Relaxed structures: Cs2PdF3Cl

In Cs2PdF3Cl, every F atom was replaced by H or Br. Each began in the structure of Cs2PdF3Cl, and the atoms and the lattice relaxed within its symmetry.

Cs2PdF3Cl (Amm2), relaxed in LC-ωPBE (our DFT code):
{"group": "Amm2", "cell": {"a": 4.118, "b": 10.39, "c": 8.925}, "sites": [["Cl", "2b", 0.5, 0, 0.5252], ["Cs", "4d", 0, 0.2215, 0.0012], ["F", "2b", 0.5, 0, 0.0475], ["F", "4e", 0.5, 0.1889, 0.2654], ["Pd", "2b", 0.5, 0, 0.2705]]}

Cs2PdF3Cl (Amm2), relaxed in AM05 (SIESTA):
{"group": "Amm2", "cell": {"a": 4.126, "b": 10.204, "c": 8.687}, "sites": [["Cl", "2b", 0.5, 0, 0.5322], ["Cs", "4d", 0, 0.2195, 0.001], ["F", "2b", 0.5, 0, 0.0397], ["F", "4e", 0.5, 0.1938, 0.2656], ["Pd", "2b", 0.5, 0, 0.2711]]}

Cs2PdH3Cl (Amm2), relaxed in PBEsol (our DFT code):
{"group": "Amm2", "cell": {"a": 4.336, "b": 9.577, "c": 8.129}, "sites": [["Cl", "2b", 0.5, 0, 0.5646], ["Cs", "4d", 0, 0.2362, 0.9866], ["H", "2b", 0.5, 0, 0.073], ["H", "4e", 0.5, 0.1717, 0.2504], ["Pd", "2b", 0.5, 0, 0.2647]]}

Cs2PdH3Cl (Amm2), relaxed in r2SCAN (our DFT code):
{"group": "Amm2", "cell": {"a": 4.393, "b": 9.765, "c": 8.168}, "sites": [["Cl", "2b", 0.5, 0, 0.5699], ["Cs", "4d", 0, 0.2345, 0.983], ["H", "2b", 0.5, 0, 0.0745], ["H", "4e", 0.5, 0.1683, 0.2509], ["Pd", "2b", 0.5, 0, 0.2641]]}

Cs2PdH3Cl (Amm2), relaxed in LC-ωPBE (our DFT code):
{"group": "Amm2", "cell": {"a": 4.377, "b": 9.831, "c": 8.341}, "sites": [["Cl", "2b", 0.5, 0, 0.5593], ["Cs", "4d", 0, 0.2367, 0.9871], ["H", "2b", 0.5, 0, 0.0787], ["H", "4e", 0.5, 0.167, 0.2499], ["Pd", "2b", 0.5, 0, 0.2643]]}

Cs2PdH3Cl (Amm2), relaxed in AM05 (SIESTA):
{"group": "Amm2", "cell": {"a": 4.43, "b": 9.667, "c": 8.372}, "sites": [["Cl", "2b", 0.5, 0, 0.558], ["Cs", "4d", 0, 0.2402, 0.9893], ["H", "2b", 0.5, 0, 0.0765], ["H", "4e", 0.5, 0.1711, 0.2497], ["Pd", "2b", 0.5, 0, 0.2636]]}

Cs2PdBr3Cl (Amm2), relaxed in HSE06 (our DFT code):
{"group": "Amm2", "cell": {"a": 4.852, "b": 10.87, "c": 11.311}, "sites": [["Br", "2b", 0.5, 0, 0.0537], ["Br", "4e", 0.5, 0.2257, 0.2695], ["Cl", "2b", 0.5, 0, 0.4753], ["Cs", "4d", 0, 0.2406, 0.5195], ["Pd", "2b", 0.5, 0, 0.2694]]}

Cs2PdBr3Cl (Amm2), relaxed in LC-ωPBE (our DFT code):
{"group": "Amm2", "cell": {"a": 4.796, "b": 10.85, "c": 11.272}, "sites": [["Br", "2b", 0.5, 0, 0.0544], ["Br", "4e", 0.5, 0.2243, 0.2695], ["Cl", "2b", 0.5, 0, 0.4746], ["Cs", "4d", 0, 0.241, 0.5195], ["Pd", "2b", 0.5, 0, 0.2693]]}

Cs2PdBr3Cl (Amm2), relaxed in AM05 (SIESTA):
{"group": "Amm2", "cell": {"a": 4.873, "b": 10.624, "c": 11.062}, "sites": [["Br", "2b", 0.5, 0, 0.0489], ["Br", "4e", 0.5, 0.2314, 0.2697], ["Cl", "2b", 0.5, 0, 0.4802], ["Cs", "4d", 0, 0.2405, 0.519], ["Pd", "2b", 0.5, 0, 0.2699]]}
